Relaxed structures: 6H SiC(0001)B on Pnma BaI2(001)

12 cells of SiC(0001)B on 2 of BaI2(001), with [01-10] along [1-10]; the film is strained by −0.7% and −3.5% in the plane and +0.5% along its normal. The learned potential PET-MAD placed the film on the substrate, for up to three pairs of terminations. DFT then relaxed up to 6 Å on each side of the interface, with the rest of the substrate held and the rest of the film rigid, and the same atoms of each slab alone.

The interface (16 Ba, 108 C, 32 I and 108 Si atoms), relaxed in r2SCAN+rVV10:
264
Lattice="5.2851 8.8954 0 -5.2851 8.8954 0 0 0 57.6" pbc="T T F"
I -1.33 8.767 6.78
I 3.955 8.767 6.78
I 1.316 3.152 7.588
Ba -3.974 6.72 7.638
Ba 1.312 6.72 7.638
I 1.316 12.047 7.588
I -1.331 5.596 9.445
I -1.331 14.492 9.445
Ba -1.334 11.037 9.741
Ba 3.952 11.037 9.741
I -3.967 8.65 10.486
I 1.318 8.65 10.486
I 1.321 4.21 12.18
I 1.321 13.105 12.18
Ba -1.321 6.655 12.696
Ba -1.321 15.551 12.696
I -1.321 10.17 13.229
I 3.964 10.17 13.229
I -3.964 7.62 14.724
I 1.321 7.62 14.724
Ba 1.321 2.24 15.257
Ba 1.321 11.135 15.257
I -1.321 4.686 15.773
I -1.321 13.581 15.773
I -1.321 9.133 17.528
I 3.964 9.133 17.528
Ba -3.964 6.688 18.044
Ba 1.321 6.688 18.044
I 1.321 3.173 18.577
I 1.321 12.068 18.577
I -1.321 5.723 20.072
I -1.321 14.618 20.072
Ba -1.321 11.103 20.605
Ba 3.964 11.103 20.605
I -3.964 8.657 21.121
I 1.321 8.657 21.121
I 1.392 4.103 22.862
I 1.333 13.019 22.895
Ba -1.26 15.652 23.278
Ba -1.28 6.63 23.381
I -1.269 10.069 23.974
I 4.043 10.144 24.025
I 1.425 7.216 25.425
I -3.976 7.236 25.549
Ba 1.324 10.617 26.15
Ba -3.794 10.682 26.189
I -1.342 4.341 26.547
I -1.368 13.681 27.499
C -1.395 10.549 28.622
C 1.175 3.203 28.666
C -1.379 4.683 28.713
C 1.147 6.238 28.738
C 3.878 7.852 28.729
C -4.064 9.201 28.672
C 1.207 9.219 28.675
C 1.319 12.046 28.655
C 1.327 15.179 28.79
Si 2.821 6.519 29.249
Si 0.332 16.64 29.207
Si 0.401 4.704 29.28
Si -2.224 6.308 29.293
Si 0.39 7.75 29.294
Si -2.352 9.163 29.289
Si 2.905 9.246 29.32
Si 0.312 10.655 29.294
Si -2.447 11.847 29.265
Si 0.699 13.584 29.258
Si 0.421 1.743 29.377
Si 2.991 12.027 29.35
C 2.973 6.208 31.124
C -2.312 12.142 31.133
C 0.331 13.619 31.121
C 0.304 1.755 31.237
C 0.321 4.721 31.191
C -2.281 6.211 31.193
C 0.308 7.71 31.198
C -2.316 9.154 31.2
C 2.961 9.207 31.222
C 0.313 10.667 31.21
C 2.984 12.137 31.225
C 0.324 16.581 31.184
Si 1.219 3.254 31.815
Si -1.403 4.724 31.831
Si 1.212 6.208 31.792
Si -1.414 7.698 31.85
Si 3.87 7.701 31.793
Si -4.066 9.155 31.82
Si 1.208 9.197 31.829
Si -1.414 10.653 31.813
Si 1.215 12.13 31.817
Si -1.415 13.624 31.762
Si 1.228 15.11 31.785
Si 3.86 10.659 31.874
C 1.237 3.244 33.702
C -1.41 4.729 33.712
C 1.236 6.212 33.691
C -1.411 7.692 33.721
C 3.872 7.692 33.695
C -4.054 9.173 33.708
C 1.23 9.175 33.714
C -1.418 10.66 33.704
C 3.874 10.66 33.734
C 1.232 12.146 33.704
C -1.409 13.624 33.673
C 1.235 15.102 33.689
Si -0.515 3.245 34.341
Si 2.128 4.728 34.341
Si -0.515 6.211 34.341
Si -3.158 7.693 34.341
Si 2.128 7.693 34.341
Si -0.515 9.176 34.341
Si 4.77 9.176 34.341
Si -3.158 10.658 34.341
Si 2.128 10.658 34.341
Si -0.515 12.141 34.341
Si 2.128 13.623 34.341
Si -0.515 15.106 34.341
C -0.512 3.245 36.22
C 2.13 4.728 36.22
C -0.512 6.211 36.22
C -3.155 7.693 36.22
C 2.13 7.693 36.22
C -0.512 9.176 36.22
C 4.773 9.176 36.22
C -3.155 10.658 36.22
C 2.13 10.658 36.22
C -0.512 12.141 36.22
C 2.13 13.623 36.22
C -0.512 15.106 36.22
Si 0.384 1.763 36.87
Si 0.384 4.728 36.87
Si -2.259 6.211 36.87
Si 3.026 6.211 36.87
Si 0.384 7.693 36.87
Si -2.259 9.176 36.87
Si 3.026 9.176 36.87
Si 0.384 10.658 36.87
Si -2.259 12.141 36.87
Si 3.026 12.141 36.87
Si 0.384 13.623 36.87
Si 0.383 16.589 36.87
C 0.392 1.763 38.755
C 0.392 4.728 38.755
C -2.251 6.211 38.755
C 3.034 6.211 38.755
C 0.392 7.693 38.755
C -2.251 9.176 38.755
C 3.034 9.176 38.755
C 0.392 10.658 38.755
C -2.251 12.141 38.755
C 3.034 12.141 38.755
C 0.392 13.624 38.755
C 0.392 16.589 38.755
Si -0.504 3.246 39.399
Si 2.139 4.729 39.399
Si -0.504 6.211 39.399
Si -3.147 7.694 39.399
Si 2.139 7.694 39.399
Si -0.504 9.176 39.399
Si 4.781 9.176 39.399
Si -3.147 10.659 39.399
Si 2.139 10.659 39.399
Si -0.504 12.141 39.399
Si 2.139 13.624 39.399
Si -0.504 15.107 39.399
C -0.508 3.245 41.278
C 2.134 4.728 41.278
C -0.508 6.211 41.278
C -3.151 7.693 41.278
C 2.134 7.693 41.278
C -0.508 9.176 41.278
C 4.777 9.176 41.278
C -3.151 10.658 41.278
C 2.134 10.658 41.278
C -0.508 12.141 41.278
C 2.134 13.623 41.278
C -0.508 15.106 41.278
Si 1.239 3.246 41.923
Si -1.403 4.729 41.923
Si 1.239 6.211 41.923
Si -1.403 7.694 41.923
Si 3.882 7.694 41.923
Si -4.046 9.176 41.923
Si 1.239 9.176 41.923
Si -1.403 10.659 41.923
Si 3.882 10.659 41.923
Si 1.239 12.141 41.923
Si -1.403 13.624 41.923
Si 1.239 15.106 41.923
C 1.236 3.245 43.802
C -1.406 4.728 43.802
C 1.236 6.21 43.802
C -1.406 7.693 43.802
C 3.879 7.693 43.802
C -4.049 9.175 43.802
C 1.236 9.175 43.802
C -1.406 10.658 43.802
C 3.879 10.658 43.802
C 1.236 12.141 43.802
C -1.406 13.623 43.802
C 1.236 15.106 43.802
Si 0.341 1.763 44.452
Si 0.341 4.728 44.452
Si -2.302 6.211 44.452
Si 2.983 6.211 44.452
Si 0.341 7.693 44.452
Si -2.302 9.176 44.452
Si 2.983 9.176 44.452
Si 0.341 10.659 44.452
Si -2.302 12.141 44.452
Si 2.983 12.141 44.452
Si 0.341 13.624 44.452
Si 0.341 16.589 44.452
C 2.975 6.209 46.314
C -2.31 9.175 46.314
C 2.975 12.14 46.314
C 0.342 1.781 46.358
C 0.342 4.708 46.357
C -2.337 6.21 46.355
C 0.342 7.711 46.358
C 2.948 9.175 46.355
C 0.342 10.639 46.357
C -2.337 12.14 46.355
C 0.342 13.641 46.358
C 0.341 16.569 46.357
Si -1.421 4.722 46.928
Si 1.24 6.209 46.927
Si -1.421 7.698 46.929
Si 3.864 7.687 46.928
Si -4.046 9.174 46.927
Si -1.421 10.652 46.928
Si 3.865 10.663 46.929
Si 1.24 12.14 46.927
Si -1.421 13.628 46.929
Si 1.225 3.245 47.116
Si 1.225 9.175 47.116
Si 1.225 15.106 47.116
C -1.405 4.731 48.789
C 1.236 6.206 48.792
C -1.405 7.681 48.791
C 3.88 7.696 48.789
C -4.05 9.171 48.792
C 3.881 10.646 48.791
C -1.405 10.661 48.789
C 1.236 12.136 48.792
C -1.405 13.611 48.791
Si -0.501 6.205 49.077
Si 4.784 9.17 49.077
Si -0.501 12.136 49.077
C 1.234 3.242 49.317
C 1.234 9.172 49.317
C 1.234 15.103 49.317
Si -0.719 3.241 49.67
Si 2.225 4.883 49.66
Si 2.227 7.531 49.662
Si -3.06 7.848 49.66
Si -0.719 9.171 49.67
Si -3.058 10.496 49.662
Si 2.225 10.813 49.66
Si 2.227 13.462 49.662
Si -0.719 15.102 49.67
C 3.006 6.204 50.804
C -2.279 9.169 50.804
C 3.006 12.134 50.804

The strained slab of 6H SiC(0001)B alone (108 C and 108 Si atoms), relaxed in r2SCAN+rVV10:
216
Lattice="5.2851 8.8954 0 -5.2851 8.8954 0 0 0 35.84" pbc="T T F"
C 1.199 3.231 6.854
C 1.198 6.225 6.855
C 3.91 7.754 6.869
C -1.375 10.598 6.868
C 1.301 12.093 6.859
C 1.302 15.154 6.859
C -1.37 4.727 7.007
C -4.034 9.155 7.008
C 1.25 9.195 7.01
Si 0.391 4.728 7.397
Si -2.28 6.238 7.431
Si -2.275 9.141 7.433
Si 3.01 9.212 7.432
Si 0.338 10.688 7.4
Si 3.005 12.112 7.431
Si 0.338 16.558 7.4
Si 0.386 1.764 7.453
Si 2.814 6.522 7.468
Si 0.383 7.692 7.454
Si -2.47 11.831 7.467
Si 0.742 13.624 7.474
C 2.987 6.205 9.313
C -2.298 12.147 9.313
C 0.334 13.623 9.309
C 0.317 1.757 9.362
C 0.345 4.728 9.36
C -2.284 6.226 9.355
C 0.317 7.699 9.363
C -2.296 9.153 9.358
C 2.989 9.199 9.358
C 0.336 10.663 9.362
C 3.002 12.125 9.355
C 0.336 16.584 9.362
Si -1.404 13.624 9.938
Si 1.226 3.251 9.961
Si -1.395 4.728 9.959
Si 1.225 6.205 9.962
Si -1.406 7.693 10.008
Si 3.889 7.702 9.959
Si -4.052 9.165 9.963
Si 1.233 9.187 9.963
Si -1.397 10.649 9.959
Si 3.879 10.659 10.008
Si 1.242 12.129 9.958
Si 1.241 15.118 9.958
C -1.395 13.624 11.839
C 1.25 3.244 11.855
C -1.396 4.728 11.857
C 1.25 6.213 11.855
C -1.396 7.693 11.879
C 3.886 7.693 11.855
C -4.037 9.177 11.858
C 1.248 9.175 11.858
C -1.399 10.66 11.855
C 3.889 10.659 11.879
C 1.248 12.145 11.853
C 1.248 15.103 11.853
Si -0.5 3.246 12.494
Si 2.143 4.728 12.494
Si -0.5 6.211 12.494
Si -3.142 7.694 12.494
Si 2.143 7.694 12.494
Si -0.5 9.176 12.494
Si 4.785 9.176 12.494
Si -3.142 10.659 12.494
Si 2.143 10.659 12.494
Si -0.5 12.141 12.494
Si 2.143 13.624 12.494
Si -0.5 15.106 12.494
C -0.497 3.246 14.373
C 2.146 4.728 14.373
C -0.497 6.211 14.373
C -3.139 7.693 14.373
C 2.146 7.693 14.373
C -0.497 9.176 14.373
C 4.788 9.176 14.373
C -3.139 10.659 14.373
C 2.146 10.659 14.373
C -0.497 12.141 14.373
C 2.146 13.624 14.373
C -0.497 15.106 14.373
Si 0.399 1.763 15.023
Si 0.399 4.729 15.023
Si -2.244 6.211 15.023
Si 3.041 6.211 15.023
Si 0.399 7.694 15.023
Si -2.244 9.176 15.023
Si 3.041 9.176 15.023
Si 0.399 10.659 15.023
Si -2.244 12.141 15.023
Si 3.041 12.141 15.023
Si 0.399 13.624 15.023
Si 0.399 16.589 15.023
C 0.407 1.763 16.908
C 0.407 4.729 16.908
C -2.236 6.211 16.908
C 3.05 6.211 16.908
C 0.407 7.694 16.908
C -2.236 9.176 16.908
C 3.05 9.176 16.908
C 0.407 10.659 16.908
C -2.236 12.141 16.908
C 3.05 12.141 16.908
C 0.407 13.624 16.908
C 0.407 16.589 16.908
Si -0.489 3.246 17.552
Si 2.154 4.729 17.552
Si -0.489 6.212 17.552
Si -3.131 7.694 17.552
Si 2.154 7.694 17.552
Si -0.489 9.177 17.552
Si 4.796 9.177 17.552
Si -3.131 10.659 17.552
Si 2.154 10.659 17.552
Si -0.489 12.142 17.552
Si 2.154 13.624 17.552
Si -0.489 15.107 17.552
C -0.493 3.246 19.431
C 2.15 4.728 19.431
C -0.493 6.211 19.431
C -3.136 7.693 19.431
C 2.15 7.694 19.431
C -0.493 9.176 19.431
C 4.792 9.176 19.431
C -3.136 10.659 19.431
C 2.15 10.659 19.431
C -0.493 12.141 19.431
C 2.149 13.624 19.431
C -0.493 15.106 19.431
Si 1.254 3.246 20.076
Si -1.388 4.729 20.076
Si 1.254 6.211 20.076
Si -1.388 7.694 20.076
Si 3.897 7.694 20.076
Si -4.031 9.177 20.076
Si 1.255 9.177 20.076
Si -1.388 10.659 20.076
Si 3.897 10.659 20.076
Si 1.255 12.142 20.076
Si -1.388 13.624 20.076
Si 1.254 15.107 20.076
C 1.252 3.246 21.955
C -1.391 4.728 21.955
C 1.252 6.211 21.955
C -1.391 7.693 21.955
C 3.894 7.693 21.955
C -4.034 9.176 21.955
C 1.252 9.176 21.955
C -1.391 10.659 21.955
C 3.894 10.658 21.955
C 1.251 12.141 21.955
C -1.391 13.624 21.955
C 1.252 15.106 21.955
Si 0.356 1.764 22.605
Si 0.356 4.729 22.605
Si -2.287 6.211 22.605
Si 2.998 6.211 22.605
Si 0.356 7.694 22.605
Si -2.287 9.176 22.605
Si 2.998 9.176 22.605
Si 0.356 10.659 22.605
Si -2.287 12.142 22.605
Si 2.998 12.142 22.605
Si 0.356 13.624 22.605
Si 0.356 16.589 22.605
C 0.357 1.781 24.511
C 0.357 4.709 24.51
C -2.322 6.21 24.508
C 2.99 6.21 24.467
C 0.357 7.711 24.511
C -2.295 9.175 24.467
C 2.964 9.176 24.508
C 0.357 10.639 24.51
C -2.322 12.141 24.508
C 2.99 12.14 24.467
C 0.357 13.642 24.511
C 0.357 16.569 24.51
Si -1.406 4.722 25.081
Si 1.255 6.21 25.08
Si -1.405 7.698 25.082
Si 3.879 7.687 25.081
Si -4.03 9.175 25.08
Si -1.406 10.652 25.081
Si 3.88 10.663 25.082
Si 1.255 12.14 25.08
Si -1.405 13.628 25.082
Si 1.24 3.245 25.269
Si 1.24 9.176 25.269
Si 1.24 15.106 25.269
C -1.389 4.731 26.942
C 1.251 6.207 26.945
C -1.389 7.681 26.944
C 3.896 7.696 26.942
C -4.034 9.172 26.945
C 3.896 10.647 26.944
C -1.389 10.661 26.942
C 1.251 12.137 26.945
C -1.389 13.612 26.944
Si -0.486 6.206 27.23
Si 4.799 9.171 27.23
Si -0.486 12.136 27.23
C 1.249 3.243 27.47
C 1.249 9.173 27.47
C 1.249 15.103 27.47
Si -0.704 3.242 27.823
Si 2.24 4.883 27.813
Si 2.242 7.532 27.816
Si -3.045 7.848 27.813
Si -0.704 9.172 27.823
Si -3.043 10.497 27.816
Si 2.241 10.813 27.813
Si 2.242 13.462 27.816
Si -0.704 15.102 27.823
C 3.022 6.204 28.957
C -2.264 9.169 28.957
C 3.021 12.134 28.957

The interface (16 Ba, 108 C, 32 I and 108 Si atoms), relaxed in r2SCAN+rVV10:
264
Lattice="5.2851 8.8954 0 -5.2851 8.8954 0 0 0 56" pbc="T T F"
I -1.33 8.767 6.538
I 3.955 8.767 6.538
I 1.316 3.152 7.346
I 1.316 12.047 7.346
Ba -3.974 6.72 7.396
Ba 1.312 6.72 7.396
I -1.331 5.596 9.203
I -1.331 14.492 9.203
Ba -1.334 11.037 9.498
Ba 3.952 11.037 9.498
I -3.967 8.65 10.244
I 1.318 8.65 10.244
I 1.321 4.21 11.937
I 1.321 13.105 11.937
Ba -1.321 6.655 12.454
Ba -1.321 15.551 12.454
I -1.321 10.17 12.986
I 3.964 10.17 12.986
I -3.964 7.62 14.482
I 1.321 7.62 14.482
Ba 1.321 2.24 15.015
Ba 1.321 11.135 15.015
I -1.321 4.686 15.531
I -1.321 13.581 15.531
I -1.321 9.133 17.285
I 3.964 9.133 17.285
Ba -3.964 6.688 17.802
Ba 1.321 6.688 17.802
I 1.321 3.173 18.334
I 1.321 12.068 18.334
I -1.321 5.723 19.83
I -1.321 14.618 19.83
Ba -1.321 11.103 20.363
Ba 3.964 11.103 20.363
I -3.964 8.657 20.879
I 1.321 8.657 20.879
I 1.32 4.217 22.47
I 1.329 12.936 22.621
Ba 4.057 6.837 23.044
Ba -1.205 6.589 23.114
I -1.341 9.932 23.637
I 4.128 10.245 23.824
I 1.458 7.516 25.239
I -3.821 6.822 25.465
I -1.655 13.041 25.519
Ba -3.809 10.195 26.095
Ba 1.451 10.968 26.077
I -0.377 4.327 26.781
Si -1.157 8.792 27.582
Si 4.043 8.751 27.623
Si -2.08 13.304 27.951
C 2.24 11.765 28.81
C -0.367 1.327 28.913
C 2.345 5.779 28.894
C -0.389 7.454 28.895
C 2.46 8.823 28.912
C -2.838 8.867 28.894
C -0.361 10.199 28.943
C -2.943 11.874 28.866
C -0.481 13.282 28.924
C -0.376 4.376 28.968
C -3.038 5.875 29.043
C -0.401 16.366 28.962
Si -1.338 2.836 29.444
Si -3.88 7.418 29.422
Si 1.437 7.353 29.353
Si -3.849 10.319 29.437
Si 1.353 13.232 29.372
Si -1.28 5.932 29.48
Si 1.44 10.289 29.464
Si 1.371 4.379 29.627
Si -1.206 11.701 29.603
Si -1.21 14.853 29.626
Si -1.219 8.829 29.833
Si 4.073 8.865 29.855
C -1.258 2.899 31.401
C -1.246 5.874 31.419
C 1.402 7.34 31.369
C -3.891 7.37 31.418
C -3.881 10.333 31.397
C 1.397 10.3 31.424
C 1.371 13.281 31.392
C 1.381 4.383 31.478
C -1.247 11.779 31.472
C -1.246 14.782 31.485
C -1.247 8.828 31.615
C 4.04 8.847 31.633
Si -2.16 4.384 32.041
Si 0.476 2.893 32.078
Si 0.493 5.886 32.077
Si -2.164 7.324 32.109
Si 3.115 7.341 32.12
Si -4.749 8.846 32.109
Si 0.538 8.822 32.1
Si -2.161 10.329 32.127
Si 3.118 10.352 32.116
Si 0.513 11.791 32.076
Si -2.137 13.279 32.094
Si 0.515 14.769 32.073
C 0.487 2.904 33.988
C -2.156 4.387 33.988
C 0.487 5.869 33.988
C -2.156 7.352 33.988
C 3.129 7.352 33.988
C -4.798 8.835 33.988
C 0.487 8.835 33.988
C -2.156 10.317 33.988
C 3.129 10.317 33.988
C 0.487 11.8 33.988
C -2.156 13.282 33.988
C 0.487 14.765 33.988
Si -1.26 2.904 34.632
Si 1.383 4.387 34.632
Si -1.26 5.87 34.632
Si -3.902 7.352 34.632
Si 1.383 7.352 34.632
Si -1.26 8.835 34.632
Si 4.025 8.835 34.632
Si -3.902 10.317 34.632
Si 1.383 10.317 34.632
Si -1.26 11.8 34.632
Si 1.383 13.282 34.632
Si -1.26 14.765 34.632
C -1.256 2.904 36.512
C 1.387 4.387 36.512
C -1.256 5.869 36.512
C -3.898 7.352 36.512
C 1.387 7.352 36.512
C -1.256 8.834 36.512
C 4.029 8.834 36.512
C -3.898 10.317 36.512
C 1.387 10.317 36.512
C -1.256 11.8 36.512
C 1.387 13.282 36.512
C -1.256 14.765 36.512
Si -0.361 1.422 37.156
Si -0.361 4.387 37.156
Si -3.003 5.869 37.156
Si 2.282 5.869 37.156
Si -0.36 7.352 37.156
Si -3.003 8.834 37.156
Si 2.282 8.834 37.156
Si -0.361 10.317 37.156
Si -3.003 11.8 37.156
Si 2.282 11.8 37.156
Si -0.36 13.282 37.156
Si -0.36 16.247 37.156
C -0.358 1.421 39.035
C -0.358 4.387 39.035
C -3 5.869 39.035
C 2.285 5.869 39.035
C -0.358 7.352 39.035
C -3 8.834 39.035
C 2.285 8.834 39.035
C -0.358 10.317 39.035
C -3 11.8 39.035
C 2.285 11.8 39.035
C -0.358 13.282 39.035
C -0.358 16.247 39.035
Si 0.538 2.904 39.685
Si -2.105 4.387 39.685
Si 0.538 5.869 39.685
Si -2.105 7.352 39.685
Si 3.181 7.352 39.685
Si -4.747 8.835 39.685
Si 0.538 8.835 39.685
Si -2.104 10.317 39.685
Si 3.181 10.317 39.685
Si 0.538 11.8 39.685
Si -2.105 13.282 39.685
Si 0.538 14.765 39.685
C 0.546 2.904 41.57
C -2.096 4.387 41.57
C 0.546 5.869 41.57
C -2.096 7.352 41.57
C 3.189 7.352 41.57
C -4.739 8.835 41.57
C 0.546 8.835 41.57
C -2.096 10.317 41.57
C 3.189 10.317 41.57
C 0.546 11.8 41.57
C -2.096 13.282 41.57
C 0.546 14.765 41.57
Si -0.35 1.422 42.215
Si -0.35 4.387 42.215
Si -2.992 5.87 42.215
Si 2.293 5.87 42.215
Si -0.35 7.352 42.215
Si -2.992 8.835 42.215
Si 2.293 8.835 42.215
Si -0.35 10.318 42.215
Si -2.992 11.8 42.215
Si 2.293 11.8 42.215
Si -0.35 13.283 42.215
Si -0.35 16.248 42.215
C -0.354 1.422 44.094
C -0.354 4.387 44.094
C -2.996 5.869 44.094
C 2.289 5.869 44.094
C -0.354 7.352 44.094
C -2.996 8.834 44.094
C 2.289 8.834 44.094
C -0.354 10.317 44.094
C -2.996 11.8 44.094
C 2.289 11.8 44.094
C -0.354 13.282 44.094
C -0.354 16.247 44.094
Si -1.249 2.905 44.738
Si 1.394 4.387 44.738
Si -1.249 5.87 44.738
Si -3.891 7.352 44.738
Si 1.394 7.352 44.738
Si -1.249 8.835 44.738
Si 4.036 8.835 44.738
Si -3.891 10.318 44.738
Si 1.394 10.318 44.738
Si -1.249 11.8 44.738
Si 1.394 13.283 44.738
Si -1.249 14.765 44.738
C -1.254 2.896 46.634
C 1.387 4.387 46.611
C -1.254 5.875 46.633
C -3.899 7.352 46.611
C 1.375 7.352 46.636
C -1.254 8.827 46.634
C 4.031 8.841 46.633
C -3.91 10.317 46.636
C 1.387 10.317 46.611
C -1.254 11.806 46.633
C 1.375 13.282 46.636
C -1.254 14.757 46.634
Si -2.155 4.387 47.189
Si 3.13 7.352 47.189
Si -2.155 10.317 47.189
Si 0.503 2.93 47.293
Si 0.503 5.844 47.293
Si -2.18 7.351 47.291
Si -4.782 8.809 47.293
Si 0.503 8.861 47.293
Si 3.105 10.317 47.291
Si 0.503 11.774 47.293
Si -2.18 13.282 47.291
Si 0.503 14.791 47.293
C 0.485 2.928 49.164
C -2.161 4.387 49.187
C 0.486 5.848 49.163
C -2.179 7.352 49.156
C 3.124 7.352 49.187
C -4.799 8.813 49.163
C 0.485 8.858 49.164
C -2.161 10.317 49.187
C 3.106 10.317 49.156
C 0.486 11.778 49.163
C -2.179 13.282 49.156
C 0.485 14.788 49.164
Si -1.242 2.858 49.447
Si -1.241 5.918 49.449
Si -1.242 8.788 49.447
Si 4.044 8.883 49.449
Si -1.241 11.848 49.449
Si -1.242 14.718 49.447
Si 1.332 7.353 49.459
Si -3.953 10.318 49.459
Si 1.332 13.284 49.459

The strained slab of 6H SiC(0001)B alone (108 C and 108 Si atoms), relaxed in r2SCAN+rVV10:
216
Lattice="5.2851 8.8954 0 -5.2851 8.8954 0 0 0 34.56" pbc="T T F"
Si 0.535 5.873 6.593
Si -4.75 8.838 6.593
Si 0.535 11.804 6.592
C -0.291 1.355 7.488
C -0.291 4.46 7.488
C -2.968 5.873 7.548
C 2.196 5.873 7.478
C -0.291 7.285 7.488
C -3.09 8.838 7.479
C 2.317 8.838 7.548
C -0.291 10.391 7.488
C -2.968 11.804 7.547
C 2.195 11.803 7.479
C -0.291 13.216 7.488
C -0.291 16.322 7.488
Si -1.243 2.908 7.876
Si -1.243 8.838 7.876
Si -1.243 14.769 7.876
Si 1.465 4.297 8.204
Si -1.33 5.873 8.197
Si -3.82 7.262 8.204
Si 1.465 7.449 8.205
Si 3.955 8.838 8.197
Si 1.465 10.227 8.204
Si -3.82 10.415 8.204
Si -1.33 11.804 8.197
Si 1.465 13.38 8.204
C -1.253 2.908 9.903
C -1.253 8.839 9.903
C -1.252 14.768 9.904
C 1.391 4.396 10.065
C -1.234 5.873 10.063
C -3.893 7.361 10.065
C 1.392 7.351 10.065
C 4.051 8.838 10.063
C -3.894 10.316 10.065
C 1.392 10.326 10.065
C -1.234 11.804 10.063
C 1.392 13.281 10.065
Si 0.48 2.908 10.656
Si -2.133 4.378 10.656
Si 0.502 5.873 10.685
Si 3.152 7.343 10.656
Si -2.133 7.369 10.656
Si -4.783 8.838 10.685
Si 0.48 8.838 10.656
Si -2.134 10.308 10.656
Si 3.152 10.334 10.656
Si 0.502 11.804 10.685
Si -2.134 13.299 10.656
Si 0.48 14.769 10.656
C 0.49 2.909 12.554
C -2.153 4.391 12.554
C 0.49 5.874 12.554
C -2.153 7.356 12.554
C 3.133 7.356 12.554
C -4.795 8.839 12.554
C 0.49 8.839 12.554
C -2.153 10.321 12.554
C 3.132 10.321 12.554
C 0.49 11.804 12.554
C -2.153 13.286 12.554
C 0.49 14.769 12.554
Si -1.257 2.909 13.198
Si 1.386 4.391 13.198
Si -1.257 5.874 13.198
Si -3.899 7.356 13.198
Si 1.386 7.356 13.198
Si -1.257 8.839 13.198
Si 4.029 8.839 13.198
Si -3.899 10.321 13.198
Si 1.386 10.321 13.198
Si -1.257 11.804 13.198
Si 1.386 13.286 13.198
Si -1.257 14.769 13.198
C -1.252 2.908 15.078
C 1.39 4.391 15.078
C -1.252 5.873 15.078
C -3.895 7.356 15.078
C 1.39 7.356 15.078
C -1.253 8.839 15.078
C 4.033 8.839 15.078
C -3.895 10.321 15.078
C 1.39 10.321 15.078
C -1.252 11.804 15.078
C 1.39 13.286 15.078
C -1.253 14.769 15.078
Si -0.357 1.426 15.722
Si -0.357 4.391 15.722
Si -3 5.873 15.722
Si 2.285 5.873 15.722
Si -0.357 7.356 15.722
Si -3 8.839 15.722
Si 2.285 8.839 15.722
Si -0.357 10.321 15.722
Si -3 11.804 15.722
Si 2.285 11.804 15.722
Si -0.357 13.286 15.722
Si -0.357 16.252 15.722
C -0.354 1.426 17.601
C -0.354 4.391 17.601
C -2.997 5.873 17.601
C 2.288 5.873 17.601
C -0.354 7.356 17.601
C -2.997 8.839 17.601
C 2.288 8.839 17.601
C -0.354 10.321 17.601
C -2.997 11.804 17.601
C 2.288 11.804 17.601
C -0.354 13.286 17.601
C -0.354 16.252 17.601
Si 0.541 2.908 18.251
Si -2.101 4.391 18.251
Si 0.541 5.873 18.251
Si -2.101 7.356 18.251
Si 3.184 7.356 18.251
Si -4.744 8.839 18.251
Si 0.541 8.839 18.251
Si -2.101 10.321 18.251
Si 3.184 10.321 18.251
Si 0.541 11.804 18.251
Si -2.101 13.286 18.251
Si 0.541 14.769 18.251
C 0.549 2.909 20.136
C -2.093 4.391 20.136
C 0.549 5.874 20.136
C -2.093 7.356 20.136
C 3.192 7.356 20.136
C -4.736 8.839 20.136
C 0.549 8.839 20.136
C -2.093 10.321 20.136
C 3.192 10.321 20.136
C 0.549 11.804 20.136
C -2.093 13.287 20.136
C 0.55 14.769 20.136
Si -0.346 1.426 20.78
Si -0.346 4.391 20.78
Si -2.989 5.874 20.78
Si 2.296 5.874 20.78
Si -0.346 7.357 20.78
Si -2.989 8.839 20.78
Si 2.296 8.839 20.78
Si -0.346 10.322 20.78
Si -2.989 11.804 20.78
Si 2.296 11.804 20.78
Si -0.346 13.287 20.78
Si -0.346 16.252 20.78
C -0.351 1.426 22.66
C -0.351 4.391 22.66
C -2.993 5.873 22.66
C 2.292 5.873 22.66
C -0.351 7.356 22.66
C -2.993 8.839 22.66
C 2.292 8.839 22.66
C -0.351 10.321 22.66
C -2.993 11.804 22.66
C 2.292 11.804 22.66
C -0.351 13.286 22.66
C -0.351 16.252 22.66
Si -1.246 2.909 23.304
Si 1.397 4.391 23.304
Si -1.246 5.874 23.304
Si -3.888 7.356 23.304
Si 1.397 7.356 23.304
Si -1.246 8.839 23.304
Si 4.04 8.839 23.304
Si -3.888 10.322 23.304
Si 1.397 10.322 23.304
Si -1.246 11.804 23.304
Si 1.397 13.287 23.304
Si -1.246 14.769 23.304
C -1.25 2.901 25.2
C 1.39 4.391 25.177
C -1.251 5.88 25.199
C -3.895 7.356 25.177
C 1.379 7.356 25.202
C -1.25 8.831 25.2
C 4.034 8.845 25.199
C -3.906 10.321 25.202
C 1.39 10.321 25.177
C -1.251 11.81 25.199
C 1.379 13.286 25.202
C -1.25 14.761 25.2
Si -2.152 4.391 25.755
Si 3.134 7.356 25.755
Si -2.152 10.322 25.755
Si 0.507 2.935 25.859
Si 0.506 5.848 25.859
Si -2.177 7.356 25.857
Si -4.779 8.813 25.859
Si 0.507 8.865 25.859
Si 3.108 10.321 25.857
Si 0.506 11.778 25.859
Si -2.177 13.286 25.857
Si 0.507 14.795 25.859
C 0.489 2.932 27.73
C 0.489 5.852 27.729
C -2.176 7.356 27.722
C -4.796 8.817 27.729
C 0.489 8.862 27.73
C 3.11 10.321 27.722
C 0.489 11.782 27.729
C -2.176 13.286 27.722
C 0.489 14.793 27.73
C -2.158 4.391 27.753
C 3.128 7.356 27.753
C -2.158 10.322 27.753
Si -1.239 2.862 28.012
Si -1.238 5.922 28.015
Si 1.335 7.357 28.025
Si -1.239 8.792 28.012
Si 4.047 8.887 28.015
Si -3.95 10.323 28.025
Si -1.238 11.853 28.015
Si 1.335 13.288 28.025
Si -1.239 14.722 28.012
